Relaxed point defects in GeSi7C8 (P3m1)

Each is one defect in a periodic cell, named by the atoms that it adds and removes. Nearby atoms may have rearranged, and its site needn't be the most stable one. Unless it was free, the lattice is the bulk crystal's, which may come from another functional.

One C vacancy (C47Ge6Si42, charge -4), relaxed in r2SCAN:
95
Lattice="0 0 10.1622 9.2794 5.3574 0 0 10.7149 0" pbc="T T T"
Si 1.522 2.669 0.01
Si 4.64 2.68 -0.001
Si 6.208 5.343 0.008
Ge 3.094 5.357 0.022
Si 7.757 8.03 0.009
Si 1.554 8.061 0.008
Si 3.073 10.698 0.01
Ge 6.187 10.716 0.023
Si 7.731 13.42 0.008
Ge 0.002 0 0.37
C 1.553 2.693 1.892
C 4.641 2.681 1.895
C 0 5.36 1.896
C 6.17 5.359 1.889
C 1.559 8.02 1.89
C 4.641 8.036 1.897
C 7.725 8.056 1.891
C 3.108 10.712 1.893
C 7.724 13.382 1.889
C 3.094 5.358 2.001
C 6.186 10.717 2.001
Si 3.069 1.772 2.507
Si 1.527 4.437 2.526
Si 4.673 4.467 2.527
Si 7.982 4.609 2.491
Si 9.276 6.87 2.498
Si 6.21 7.131 2.505
Si 0 7.172 2.505
Si 3.078 7.174 2.527
Si 4.605 9.82 2.527
Si 7.75 9.797 2.528
Si 1.305 9.957 2.498
Si 6.204 12.531 2.527
C 3.092 1.785 4.433
C 1.496 4.437 4.427
C 4.691 4.437 4.426
C 0.001 7.148 4.431
C 6.191 7.143 4.432
C 3.095 7.202 4.427
C 4.59 9.792 4.428
C 7.784 9.795 4.427
C 6.187 12.561 4.427
C 0.003 1.847 4.456
C 7.683 4.437 4.452
C 1.6 9.794 4.456
Ge 0.002 0.002 5.104
Si 1.529 2.673 5.063
Si 4.641 2.681 5.061
Si 6.206 5.346 5.061
Si 0.001 5.361 5.06
Ge 3.095 5.359 5.076
Si 4.643 8.035 5.06
Si 7.757 8.03 5.064
Si 1.552 8.06 5.063
Si 3.078 10.702 5.063
Ge 6.188 10.716 5.075
Si 7.732 13.418 5.061
C 1.556 2.678 6.975
C 4.642 2.681 6.972
C 0.002 5.357 6.972
C 6.185 5.367 6.974
C 1.544 8.031 6.974
C 4.64 8.038 6.972
C 7.726 8.037 6.975
C 3.098 10.724 6.975
C 7.74 13.388 6.975
C 0.002 0.001 7.087
C 3.094 5.358 7.067
C 6.188 10.717 7.066
Si 3.091 1.785 7.619
Si 1.534 4.449 7.629
Si 4.659 4.462 7.628
Si 0.001 7.146 7.617
Si 6.189 7.144 7.618
Si 3.088 7.162 7.628
Si 4.62 9.82 7.629
Si 7.745 9.809 7.628
Si 6.193 12.519 7.629
Si 0 1.791 7.657
Si 7.73 4.463 7.656
Si 1.551 9.82 7.657
C 3.093 1.786 9.52
C 1.497 4.439 9.512
C 4.685 4.437 9.511
C 7.671 4.429 9.496
C 0.002 7.144 9.516
C 6.188 7.145 9.516
C 3.099 7.196 9.511
C 9.278 7.217 9.498
C 1.61 9.784 9.497
C 4.594 9.792 9.512
C 7.78 9.801 9.511
C 6.185 12.555 9.511
Si 0.001 5.36 10.16
Si 4.643 8.036 10.16

One C vacancy (C47Ge6Si42, charge +2), relaxed in r2SCAN:
95
Lattice="0 0 10.1622 9.2794 5.3574 0 0 10.7149 0" pbc="T T T"
Ge 3.098 5.36 0.008
Ge 0.001 10.711 0.007
C 1.55 2.679 1.899
C 0.003 5.368 1.91
C 6.184 5.362 1.895
C 1.544 8.04 1.897
C 4.637 8.034 1.894
C 7.726 8.03 1.908
C 3.097 10.718 1.894
C 4.641 13.392 1.893
C 7.735 13.399 1.893
C 3.088 5.357 1.993
C 9.278 5.365 1.992
C 6.172 10.724 1.989
Si 7.727 9.825 2.314
Si 0.009 1.801 2.537
Si 1.54 4.45 2.537
Si 4.65 4.454 2.535
Si 7.719 4.465 2.539
Si 6.167 7.136 2.524
Si 3.086 7.156 2.54
Si 1.56 9.822 2.536
Si 4.615 9.806 2.537
Si 3.098 12.499 2.531
Si 6.189 12.532 2.536
Si 9.277 12.523 2.523
C 3.091 1.789 4.44
C 1.459 4.428 4.426
C 4.687 4.42 4.426
C 7.682 4.442 4.429
C 6.173 7.147 4.435
C 3.091 7.199 4.431
C 9.268 7.237 4.425
C 1.606 9.811 4.427
C 4.623 9.786 4.426
C 6.213 12.537 4.424
C 9.27 12.513 4.433
Si 1.55 2.678 5.09
Si 6.181 5.334 5.085
Si 0.096 5.442 5.137
Ge 3.095 5.361 5.099
Si 7.709 7.913 5.135
Si 4.626 8.035 5.085
Si 1.563 8.051 5.086
Si 3.107 10.724 5.082
Ge 6.237 10.689 5.081
Si 4.64 13.379 5.084
Si 7.729 13.41 5.084
Ge 9.278 16.069 5.1
C 1.552 2.676 6.983
C 0 5.362 6.987
C 6.185 5.36 6.978
C 1.545 8.038 6.979
C 4.637 8.031 6.979
C 7.73 8.036 6.988
C 3.1 10.718 6.976
C 4.642 13.388 6.978
C 7.737 13.4 6.978
C 0.001 0.004 7.072
C 3.091 5.355 7.072
C 6.202 10.706 7.061
Si 0.017 1.793 7.634
Si 1.549 4.445 7.634
Si 4.652 4.453 7.627
Si 7.719 4.464 7.63
Si 6.166 7.135 7.622
Si 3.088 7.155 7.631
Si 1.563 9.819 7.626
Si 4.623 9.807 7.615
Si 7.744 9.816 7.631
Si 3.101 12.496 7.62
Si 6.192 12.521 7.615
Si 9.276 12.524 7.622
C 0.002 1.843 9.518
C 3.092 1.787 9.524
C 1.497 4.435 9.519
C 4.688 4.437 9.511
C 7.682 4.436 9.514
C 0.001 7.146 9.527
C 6.186 7.144 9.527
C 3.093 7.2 9.515
C 1.596 9.796 9.511
C 4.587 9.792 9.507
C 7.784 9.794 9.512
C 6.188 12.559 9.507
Si 0.007 5.361 10.131
Si 7.736 8.03 10.131
Ge 6.176 10.72 10.133
Si 1.549 2.679 10.157
Si 4.641 2.683 10.152
Si 6.185 5.35 10.154
Si 1.555 8.044 10.155
Si 4.634 8.037 10.153
Si 3.09 10.715 10.152
Si 7.73 13.4 10.152

One C vacancy (C47Ge6Si42, charge -2), loosely relaxed in r2SCAN:
95
Lattice="0 0 10.1622 9.2794 5.3574 0 0 10.7149 0" pbc="T T T"
Si 1.554 2.683 -0.001
Si 6.231 5.339 0.012
Ge 3.108 5.366 0.014
Si 7.777 8.006 0.01
Ge 6.189 10.701 0.014
Si 7.735 13.387 0
Ge 0.085 10.67 0.122
C 1.609 2.75 1.89
C 0.008 5.346 1.899
C 6.271 5.339 1.914
C 4.656 8.03 1.893
C 7.805 7.959 1.912
C 1.491 8.092 1.872
C 3.027 10.736 1.875
C 7.707 13.31 1.892
C 4.656 13.395 1.895
C 3.124 5.404 1.995
C 6.165 10.667 1.993
Si 3.096 1.789 2.51
Si 1.561 4.483 2.54
Si 4.699 4.465 2.544
Si 0.001 7.144 2.51
Si 6.227 7.121 2.537
Si 3.061 7.222 2.522
Si 4.558 9.814 2.523
Si 7.765 9.768 2.544
Si 1.085 10.115 2.451
Si 6.182 12.482 2.539
Si 0.179 1.712 2.607
Si 7.864 15.077 2.601
C 3.088 1.799 4.429
C 1.496 4.449 4.432
C 4.681 4.445 4.434
C 3.078 7.225 4.418
C 1.529 9.835 4.394
C 4.562 9.795 4.419
C 7.774 9.797 4.434
C 9.264 12.501 4.43
C 6.176 12.551 4.43
C 0.001 1.88 4.496
C 7.646 4.419 4.497
C 6.186 7.144 4.452
Si 1.524 8.079 5.031
Si 3.046 10.716 5.033
Si 1.547 2.694 5.09
Si 4.637 2.684 5.068
Ge 3.088 5.38 5.079
Si 6.177 5.351 5.094
Ge 9.25 5.373 5.12
Si 4.627 8.044 5.063
Si 7.738 8.048 5.091
Ge 6.167 10.71 5.078
Si 9.275 10.719 5.07
Si 7.718 13.39 5.089
C 1.539 8.033 6.945
C 3.095 10.725 6.947
C 1.56 2.684 6.988
C 4.644 2.683 6.975
C 0 5.355 6.977
C 6.186 5.366 6.997
C 4.642 8.037 6.973
C 7.729 8.036 6.993
C 7.736 13.383 6.988
C 3.098 5.362 7.068
C 9.276 5.361 7.088
C 6.186 10.71 7.067
Si 0.008 1.793 7.646
Si 1.54 4.459 7.628
Si 4.657 4.462 7.635
Si 0.004 7.142 7.612
Si 6.187 7.146 7.63
Si 3.085 7.166 7.615
Si 1.563 9.813 7.601
Si 4.617 9.818 7.617
Si 7.745 9.809 7.636
Si 3.098 12.499 7.611
Si 6.188 12.51 7.627
Si 7.731 15.171 7.648
C 1.642 9.768 9.438
C 0.027 1.832 9.512
C 1.509 4.441 9.512
C 4.706 4.437 9.524
C 0.006 7.135 9.512
C 6.201 7.136 9.536
C 3.102 7.198 9.502
C 4.596 9.788 9.505
C 7.792 9.781 9.525
C 3.103 12.501 9.512
C 6.19 12.545 9.51
C 7.705 15.135 9.516
Si 0.01 5.353 10.161
Si 4.646 8.034 10.156
Si 1.552 8.052 10.154
Si 3.084 10.704 10.156
Si 4.652 13.39 10.158

One C vacancy (C47Ge6Si42, charge -3, atomic moments summing to 0.5 μB), loosely relaxed in r2SCAN:
95
Lattice="0 0 10.1622 9.2794 5.3574 0 0 10.7149 0" pbc="T T T"
Si 1.533 2.678 0
Si 4.642 2.68 0
Si 6.208 5.345 0.006
Ge 3.093 5.364 0.019
Si 7.76 8.025 0.005
Si 1.547 8.067 0.009
Si 3.076 10.705 0.007
Ge 6.184 10.712 0.018
Si 7.73 13.411 0.003
Ge 0.006 0.015 0.241
C 1.578 2.71 1.885
C 0.006 5.358 1.895
C 6.2 5.35 1.897
C 4.649 8.034 1.896
C 7.764 8.003 1.894
C 1.531 8.071 1.895
C 3.095 10.719 1.891
C 4.65 13.396 1.897
C 7.721 13.36 1.891
C 3.101 5.378 1.998
C 6.188 10.696 1.997
Si 0.11 1.541 2.518
Si 1.538 4.451 2.529
Si 4.68 4.467 2.535
Si 6.218 7.125 2.515
Si 0.001 7.166 2.513
Si 3.074 7.196 2.532
Si 4.6 9.816 2.528
Si 7.765 9.779 2.531
Si 1.297 10.034 2.529
Si 3.086 12.495 2.509
Si 6.199 12.513 2.535
Si 7.905 15.219 2.532
C 3.093 1.787 4.431
C 1.494 4.437 4.426
C 4.686 4.437 4.429
C 6.188 7.14 4.436
C 3.09 7.206 4.429
C 4.583 9.791 4.426
C 7.783 9.791 4.427
C 9.276 12.503 4.435
C 6.183 12.554 4.429
C 0.002 1.843 4.452
C 1.586 9.801 4.454
C 7.664 15.139 4.471
Si 1.533 2.673 5.064
Si 4.64 2.68 5.065
Si 6.193 5.345 5.074
Si 0 5.358 5.062
Ge 3.091 5.361 5.077
Ge 9.269 5.356 5.108
Si 4.639 8.037 5.063
Si 7.751 8.029 5.064
Si 1.545 8.059 5.064
Si 3.074 10.707 5.063
Ge 6.183 10.71 5.076
Si 7.725 13.403 5.074
C 1.556 2.681 6.971
C 4.641 2.682 6.975
C 6.181 5.366 6.982
C 1.541 8.034 6.974
C 4.639 8.038 6.973
C 7.725 8.037 6.973
C 3.095 10.724 6.973
C 9.278 10.715 6.972
C 7.736 13.387 6.981
C 3.093 5.361 7.067
C 9.276 5.36 7.084
C 6.186 10.714 7.067
Si 0.001 1.796 7.639
Si 3.091 1.786 7.616
Si 1.533 4.453 7.624
Si 4.654 4.463 7.631
Si 7.727 4.462 7.648
Si 0 7.145 7.618
Si 6.187 7.145 7.619
Si 3.086 7.164 7.628
Si 1.549 9.823 7.642
Si 4.619 9.818 7.626
Si 7.744 9.809 7.628
Si 6.189 12.516 7.629
C 3.095 1.788 9.518
C 0.005 1.863 9.485
C 1.499 4.443 9.507
C 4.687 4.439 9.516
C 0.001 7.146 9.519
C 6.19 7.144 9.52
C 3.094 7.203 9.514
C 1.603 9.793 9.492
C 4.589 9.792 9.51
C 7.781 9.797 9.514
C 6.184 12.554 9.512
C 7.677 15.145 9.499
Si 0.003 5.36 10.158
Si 4.643 8.038 10.159

One C vacancy (C47Ge6Si42, charge +1, atomic moments summing to 0.5 μB), loosely relaxed in r2SCAN:
95
Lattice="0 0 10.1622 9.2794 5.3574 0 0 10.7149 0" pbc="T T T"
Ge 0.002 0.001 0.012
Ge 6.193 10.715 0.002
C 1.556 2.683 1.893
C 0.052 5.395 1.857
C 6.197 5.369 1.897
C 4.646 8.039 1.898
C 1.558 8.053 1.887
C 7.739 8.057 1.921
C 3.109 10.724 1.896
C 4.652 13.391 1.901
C 7.742 13.4 1.89
C 0.005 0.014 1.998
C 3.11 5.361 1.982
C 6.206 10.717 2.009
Si 0.003 1.816 2.545
Si 1.557 4.461 2.519
Si 4.664 4.456 2.537
Si 7.725 4.465 2.541
Si 6.182 7.15 2.532
Si 0.015 7.171 2.506
Si 3.096 7.161 2.535
Si 1.569 9.83 2.538
Si 4.635 9.811 2.546
Si 7.813 9.865 2.452
Si 3.101 12.503 2.531
Si 6.201 12.515 2.549
C 3.082 1.783 4.44
C 1.484 4.426 4.406
C 4.692 4.407 4.427
C 7.674 4.435 4.43
C 6.154 7.134 4.44
C 3.079 7.193 4.425
C 9.233 7.266 4.436
C 1.591 9.816 4.429
C 4.59 9.776 4.431
C 6.217 12.492 4.439
C 9.274 12.523 4.415
Si 0.042 5.403 5.03
Si 1.537 2.682 5.081
Si 6.177 5.336 5.083
Ge 3.093 5.352 5.089
Ge 9.259 5.374 5.096
Si 1.55 8.049 5.076
Si 4.611 8.027 5.082
Ge 6.236 10.6 5.121
Si 3.097 10.718 5.082
Si 4.645 13.358 5.084
Si 7.726 13.394 5.077
Si 7.649 7.998 5.152
C 9.255 10.705 6.934
C 1.544 2.67 6.976
C 6.179 5.357 6.98
C 1.54 8.035 6.971
C 4.633 8.03 6.982
C 7.72 8.025 7.015
C 3.092 10.714 6.979
C 4.638 13.384 6.98
C 7.728 13.396 6.974
C 3.087 5.353 7.063
C 9.273 5.361 7.072
C 6.181 10.705 7.095
Si 0.003 1.794 7.638
Si 1.532 4.446 7.605
Si 4.647 4.449 7.624
Si 7.715 4.459 7.628
Si 6.166 7.133 7.633
Si 3.084 7.153 7.624
Si 1.554 9.817 7.623
Si 4.617 9.808 7.632
Si 7.734 9.812 7.638
Si 3.094 12.495 7.618
Si 6.184 12.512 7.625
Si 9.269 12.509 7.595
C 0.002 1.845 9.523
C 3.096 1.788 9.524
C 1.499 4.435 9.493
C 4.692 4.436 9.51
C 7.684 4.439 9.513
C 0.003 7.148 9.503
C 6.187 7.147 9.537
C 3.095 7.201 9.509
C 1.597 9.8 9.509
C 4.592 9.792 9.521
C 7.793 9.8 9.515
C 6.19 12.557 9.516
Si 0.018 5.367 10.123
Si 1.555 8.045 10.145
Si 7.733 13.399 10.149
Si 1.549 2.681 10.151
Ge 3.098 5.358 10.159
Si 6.188 5.354 10.157
Si 4.636 8.038 10.16
Si 7.74 8.047 10.154
Si 3.096 10.715 10.156
Si 4.647 13.396 10.158

One C vacancy (C47Ge6Si42, charge -1, atomic moments summing to 0.5 μB), loosely relaxed in r2SCAN:
95
Lattice="0 0 10.1622 9.2794 5.3574 0 0 10.7149 0" pbc="T T T"
Si 6.226 5.345 0.002
Ge 3.105 5.359 0.01
Si 7.77 8.005 0.002
Ge 6.195 10.703 0.01
Ge 0.112 10.653 0.101
C 1.567 2.701 1.898
C 4.646 2.685 1.896
C 0 5.355 1.898
C 6.233 5.357 1.908
C 4.643 8.037 1.891
C 7.776 7.974 1.909
C 1.49 8.1 1.873
C 3.039 10.738 1.871
C 7.722 13.367 1.898
C 3.096 5.391 1.992
C 6.172 10.689 1.992
Si 1.282 10.012 2.44
Si 3.092 1.795 2.519
Si 1.538 4.467 2.545
Si 4.672 4.467 2.549
Si 6.201 7.134 2.538
Si 3.066 7.21 2.532
Si 4.579 9.814 2.531
Si 7.757 9.786 2.549
Si 6.183 12.506 2.545
Si 9.271 12.507 2.519
Si 0.083 1.737 2.628
Si 7.775 15.14 2.618
C 3.089 1.799 4.431
C 1.493 4.444 4.434
C 4.682 4.446 4.436
C 6.183 7.147 4.449
C 3.082 7.219 4.42
C 1.547 9.825 4.386
C 4.569 9.796 4.42
C 7.774 9.796 4.436
C 9.267 12.501 4.431
C 6.179 12.557 4.433
C 7.653 4.424 4.492
C 9.277 7.23 4.496
Si 1.53 8.064 5.038
Si 3.063 10.72 5.039
Si 1.549 2.692 5.093
Si 4.639 2.686 5.074
Ge 3.087 5.374 5.084
Si 6.175 5.358 5.097
Ge 9.262 5.368 5.116
Si 4.628 8.045 5.068
Si 7.73 8.048 5.096
Ge 6.172 10.714 5.084
Si 9.275 10.716 5.075
Si 7.722 13.387 5.092
C 1.544 8.03 6.943
C 3.1 10.724 6.944
C 1.558 2.682 6.988
C 4.645 2.681 6.978
C 0.002 5.355 6.979
C 6.189 5.363 6.995
C 4.644 8.036 6.973
C 7.732 8.034 6.994
C 7.736 13.386 6.988
C 3.097 5.359 7.07
C 0.004 10.713 7.078
C 6.19 10.712 7.07
Si 0.009 1.788 7.643
Si 1.538 4.457 7.631
Si 4.658 4.46 7.634
Si 0.004 7.143 7.609
Si 6.189 7.143 7.626
Si 3.089 7.162 7.615
Si 1.572 9.809 7.591
Si 4.623 9.816 7.615
Si 7.748 9.809 7.635
Si 3.098 12.499 7.608
Si 6.19 12.512 7.63
Si 7.735 15.173 7.645
C 1.661 9.759 9.422
C 0.024 1.822 9.516
C 1.506 4.434 9.517
C 4.706 4.435 9.523
C 0.007 7.137 9.513
C 6.199 7.137 9.532
C 3.103 7.192 9.505
C 4.604 9.789 9.505
C 7.795 9.779 9.525
C 3.103 12.5 9.513
C 6.195 12.549 9.517
C 7.71 15.143 9.519
Si 1.556 8.048 10.135
Si 3.094 10.703 10.135
Si 1.548 2.672 10.159
Si 0.009 5.353 10.157
Si 4.647 8.033 10.151
Si 4.651 13.391 10.156
Si 7.74 13.397 10.159

One Si vacancy (C48Ge6Si41, charge -4), relaxed in r2SCAN:
95
Lattice="0 0 10.1622 9.2794 5.3574 0 0 10.7149 0" pbc="T T T"
Ge 0.006 0.003 0.018
Si 0.009 5.349 0.014
Si 6.177 5.347 0.015
Ge 3.093 5.351 0.018
Si 1.552 8.05 0.015
Si 4.638 8.047 0.014
Si 7.747 8.034 0.015
Ge 6.181 10.717 0.017
Si 7.721 13.39 0.015
Si 1.545 2.681 0.052
Si 4.644 2.681 0.05
Si 3.095 10.712 0.05
C 1.383 2.775 1.824
C 4.81 2.776 1.822
C 3.095 10.525 1.823
C 6.198 5.385 1.91
C 1.531 8.013 1.911
C 4.659 8.009 1.91
C 7.703 8.035 1.911
C 9.265 10.745 1.91
C 7.765 13.39 1.911
C 0.002 0.002 1.994
C 3.091 5.357 1.994
C 6.185 10.714 1.993
Si 0.047 1.831 2.518
Si 1.53 4.404 2.517
Si 4.654 4.403 2.517
Si 7.721 4.458 2.531
Si 0.001 7.143 2.533
Si 6.186 7.144 2.532
Si 3.092 7.155 2.532
Si 1.608 9.842 2.518
Si 4.578 9.838 2.517
Si 7.741 9.817 2.531
Si 6.141 12.544 2.518
C 0.002 1.848 4.427
C 1.492 4.432 4.426
C 4.692 4.435 4.427
C 7.68 4.434 4.429
C 3.094 7.201 4.43
C 1.599 9.793 4.426
C 4.584 9.791 4.426
C 7.783 9.794 4.429
C 6.186 12.562 4.428
C 0.001 7.144 4.451
C 6.187 7.145 4.45
C 3.095 1.786 4.638
Ge 0.01 0.007 5.068
Si 1.591 2.654 5.053
Si 4.598 2.656 5.055
Si 0.008 5.348 5.066
Ge 3.093 5.345 5.068
Si 6.179 5.348 5.067
Si 1.553 8.049 5.067
Si 4.636 8.049 5.067
Si 7.747 8.036 5.067
Ge 6.176 10.72 5.068
Si 3.093 10.764 5.052
Si 7.721 13.392 5.067
C 1.523 2.693 6.993
C 4.666 2.694 6.995
C 6.193 5.364 6.976
C 1.546 8.029 6.977
C 4.643 8.028 6.977
C 7.727 8.04 6.976
C 3.094 10.687 6.992
C 9.274 10.721 6.976
C 7.741 13.396 6.976
C 0.002 0.001 7.06
C 3.093 5.356 7.06
C 6.185 10.716 7.06
Si 0.002 1.805 7.632
Si 3.093 1.785 7.606
Si 1.53 4.453 7.631
Si 4.655 4.454 7.631
Si 7.724 4.46 7.628
Si 0 7.143 7.621
Si 6.187 7.143 7.621
Si 3.093 7.152 7.629
Si 1.564 9.815 7.631
Si 4.621 9.814 7.631
Si 7.74 9.818 7.628
Si 6.184 12.519 7.632
C 3.093 1.786 9.515
C 1.498 4.446 9.501
C 4.685 4.447 9.501
C 7.677 4.432 9.517
C 0.001 7.144 9.527
C 6.188 7.143 9.527
C 3.094 7.206 9.516
C 9.273 7.193 9.502
C 1.585 9.792 9.501
C 4.6 9.788 9.502
C 7.787 9.792 9.515
C 6.195 12.549 9.502

One Si vacancy (C48Ge6Si41, charge -3, atomic moments summing to 0.5 μB), loosely relaxed in r2SCAN:
95
Lattice="0 0 10.1622 9.2794 5.3574 0 0 10.7149 0" pbc="T T T"
Ge 0.009 0.004 0.018
Ge 3.093 5.349 0.018
Si 6.18 5.35 0.01
Si 0.007 5.351 0.011
Si 1.552 8.047 0.011
Si 4.638 8.045 0.011
Si 7.745 8.035 0.012
Ge 6.179 10.719 0.017
Si 7.725 13.392 0.01
Si 1.542 2.682 0.067
Si 4.641 2.679 0.063
Si 3.094 10.71 0.065
C 1.389 2.77 1.849
C 4.79 2.764 1.858
C 6.197 5.383 1.906
C 1.531 8.013 1.906
C 4.658 8.008 1.906
C 7.703 8.034 1.907
C 3.094 10.535 1.85
C 9.264 10.745 1.907
C 7.763 13.39 1.906
C 0 0.001 1.995
C 3.091 5.357 1.995
C 6.185 10.714 1.995
Si 0.036 1.827 2.515
Si 1.526 4.414 2.514
Si 4.656 4.416 2.518
Si 7.719 4.457 2.527
Si 0.001 7.144 2.526
Si 6.186 7.143 2.526
Si 3.092 7.156 2.528
Si 1.599 9.833 2.515
Si 4.587 9.829 2.514
Si 7.743 9.815 2.528
Si 6.154 12.539 2.518
C 1.493 4.443 4.424
C 4.692 4.446 4.424
C 7.677 4.433 4.427
C 0.002 7.144 4.445
C 6.188 7.144 4.445
C 3.095 7.204 4.427
C 9.272 7.199 4.425
C 1.59 9.789 4.423
C 4.594 9.786 4.424
C 7.785 9.794 4.427
C 6.196 12.557 4.424
C 3.097 1.788 4.66
Si 1.539 2.685 5.048
Si 4.649 2.684 5.049
Si 3.095 10.707 5.047
Ge 0.001 0.001 5.069
Si 0.003 5.354 5.065
Ge 3.093 5.357 5.07
Si 6.183 5.355 5.066
Si 1.551 8.042 5.066
Si 4.639 8.042 5.065
Si 7.739 8.038 5.066
Ge 6.185 10.716 5.07
Si 7.729 13.392 5.066
C 1.544 2.682 6.981
C 4.648 2.683 6.981
C 6.189 5.361 6.974
C 1.547 8.034 6.974
C 4.642 8.033 6.974
C 7.731 8.038 6.975
C 3.095 10.711 6.98
C 9.278 10.719 6.973
C 7.737 13.394 6.973
C 0 0.001 7.059
C 3.094 5.358 7.059
C 6.187 10.716 7.059
Si 0.003 1.8 7.63
Si 3.093 1.786 7.644
Si 1.535 4.456 7.63
Si 4.651 4.455 7.63
Si 7.722 4.458 7.628
Si 0 7.144 7.617
Si 6.187 7.143 7.617
Si 3.093 7.156 7.628
Si 1.561 9.818 7.629
Si 4.626 9.817 7.629
Si 7.743 9.817 7.628
Si 6.183 12.516 7.63
C 3.094 1.786 9.54
C 1.497 4.439 9.502
C 4.687 4.438 9.504
C 7.681 4.434 9.514
C 0.001 7.144 9.521
C 6.188 7.143 9.521
C 3.095 7.202 9.514
C 9.278 7.197 9.502
C 1.593 9.795 9.502
C 4.593 9.791 9.502
C 7.784 9.794 9.514
C 6.189 12.555 9.504

One Ge vacancy (C48Ge5Si42, charge -4), relaxed in r2SCAN:
95
Lattice="0 0 10.1622 9.2794 5.3574 0 0 10.7149 0" pbc="T T T"
Ge 3.094 5.358 0.01
Ge 6.187 10.716 0.01
C 1.549 2.677 1.891
C 4.642 2.681 1.897
C 0.001 5.357 1.896
C 6.188 5.361 1.892
C 1.546 8.037 1.892
C 4.641 8.037 1.896
C 7.734 8.036 1.893
C 3.094 10.717 1.891
C 7.736 13.394 1.891
C 3.094 5.359 2.002
C 6.187 10.716 2.001
C 0.001 0 2.099
Si 0.001 1.737 2.504
Si 3.084 1.78 2.514
Si 1.533 4.444 2.535
Si 4.664 4.464 2.536
Si 7.774 4.489 2.504
Si 6.197 7.139 2.515
Si 0.001 7.155 2.514
Si 3.083 7.166 2.535
Si 1.506 9.847 2.504
Si 4.616 9.821 2.535
Si 7.746 9.803 2.536
Si 6.198 12.523 2.536
C 3.095 1.787 4.433
C 0.002 1.865 4.434
C 1.496 4.438 4.431
C 4.687 4.437 4.432
C 7.663 4.424 4.434
C 0.001 7.143 4.432
C 6.188 7.144 4.433
C 3.096 7.199 4.431
C 1.614 9.783 4.434
C 4.592 9.791 4.431
C 7.782 9.797 4.432
C 6.185 12.557 4.432
Ge 0 0 5.077
Si 1.538 2.677 5.081
Si 4.643 2.681 5.079
Si 0.001 5.357 5.078
Ge 3.093 5.359 5.098
Si 6.194 5.351 5.082
Si 1.551 8.047 5.082
Si 4.64 8.036 5.077
Si 7.745 8.035 5.083
Si 3.087 10.708 5.081
Ge 6.187 10.715 5.097
Si 7.731 13.404 5.082
C 1.559 2.675 6.971
C 4.647 2.683 6.983
C 0.001 5.351 6.981
C 6.185 5.37 6.972
C 1.54 8.029 6.971
C 4.635 8.04 6.98
C 7.723 8.034 6.972
C 3.096 10.727 6.971
C 7.744 13.386 6.971
C 0.001 0 7.051
C 3.093 5.358 7.081
C 6.187 10.715 7.08
Si 3.09 1.783 7.622
Si 1.532 4.439 7.647
Si 4.667 4.465 7.648
Si 0.001 7.146 7.622
Si 6.189 7.143 7.622
Si 3.08 7.167 7.647
Si 4.611 9.822 7.647
Si 7.746 9.8 7.648
Si 6.201 12.524 7.647
Si 0 1.781 7.694
Si 7.737 4.468 7.693
Si 1.541 9.825 7.695
C -0.001 1.952 9.463
C 1.51 4.441 9.528
C 4.677 4.445 9.529
C 7.589 4.382 9.464
C 0.004 7.136 9.521
C 3.097 7.184 9.53
C 6.182 7.15 9.521
C 1.689 9.739 9.464
C 4.602 9.8 9.528
C 7.769 9.805 9.531
C 3.1 12.503 9.522
C 6.189 12.545 9.528
Si 1.494 2.637 10.13
Si 4.647 2.683 10.146
Si 6.25 5.334 10.131
Si 0.003 5.353 10.145
Si 4.638 8.039 10.145
Si 7.787 7.998 10.131
Si 1.541 8.102 10.13
Si 3.032 10.689 10.13
Si 7.745 13.461 10.131

One Ge vacancy (C48Ge5Si42, charge -3, atomic moments summing to 0.5 μB), loosely relaxed in r2SCAN:
95
Lattice="0 0 10.1622 9.2794 5.3574 0 0 10.7149 0" pbc="T T T"
Ge 3.089 5.371 0.009
Si 1.51 8.061 0.004
Si 3.057 10.736 0.001
Ge 6.175 10.716 0.008
C 1.553 2.678 1.891
C 4.643 2.682 1.897
C 0 5.356 1.898
C 6.193 5.36 1.892
C 1.542 8.036 1.905
C 4.64 8.038 1.899
C 7.735 8.029 1.89
C 3.093 10.721 1.903
C 7.735 13.391 1.894
C 3.094 5.361 1.996
C 6.185 10.713 1.995
C 0.012 10.706 2.095
Si 0.005 1.731 2.502
Si 3.087 1.789 2.524
Si 1.534 4.446 2.535
Si 4.668 4.467 2.535
Si 6.198 7.135 2.517
Si 3.086 7.162 2.541
Si 1.505 9.846 2.523
Si 4.62 9.819 2.541
Si 7.745 9.798 2.532
Si 6.197 12.522 2.537
Si 9.272 12.507 2.524
Si 7.78 15.201 2.504
C 0.003 1.861 4.43
C 1.497 4.438 4.43
C 4.688 4.437 4.43
C 0.001 7.142 4.441
C 6.188 7.142 4.434
C 3.098 7.198 4.434
C 1.617 9.782 4.444
C 4.593 9.79 4.434
C 7.782 9.796 4.427
C 3.096 12.501 4.439
C 6.186 12.555 4.431
C 7.666 15.139 4.434
Si 1.537 2.678 5.078
Si 4.646 2.682 5.08
Si 6.196 5.348 5.081
Si 0.001 5.353 5.078
Ge 3.095 5.355 5.093
Ge 9.278 5.357 5.068
Si 1.554 8.045 5.081
Si 4.643 8.035 5.078
Si 7.747 8.035 5.077
Si 3.091 10.707 5.08
Ge 6.19 10.715 5.093
Si 7.729 13.405 5.082
C 1.561 2.675 6.969
C 4.649 2.685 6.984
C 0.001 5.348 6.983
C 6.186 5.372 6.972
C 1.54 8.029 6.978
C 4.636 8.04 6.982
C 7.726 8.031 6.968
C 3.099 10.729 6.978
C 7.744 13.384 6.973
C 3.092 5.357 7.076
C 9.272 5.365 7.052
C 6.189 10.714 7.076
Si 3.094 1.794 7.621
Si 1.534 4.441 7.644
Si 4.666 4.47 7.642
Si 6.191 7.143 7.622
Si 3.083 7.161 7.635
Si 1.533 9.834 7.631
Si 4.621 9.822 7.635
Si 7.744 9.795 7.641
Si 6.201 12.521 7.643
Si 9.274 12.497 7.622
Si 0.005 1.789 7.682
Si 7.729 4.461 7.694
C 3.098 1.805 9.525
C 0.017 1.935 9.46
C 1.508 4.449 9.526
C 4.677 4.461 9.525
C 3.084 7.216 9.519
C 6.182 7.151 9.523
C 1.706 9.737 9.455
C 4.576 9.799 9.52
C 7.76 9.792 9.525
C 6.181 12.542 9.526
C 9.268 12.49 9.524
C 7.596 15.09 9.464
Si 1.497 2.651 10.136
Si 4.649 2.696 10.15
Si 6.258 5.332 10.133
Si 7.789 7.986 10.135
Si 9.273 10.7 10.15
Si 7.729 13.458 10.136
Si 4.639 8.042 10.152
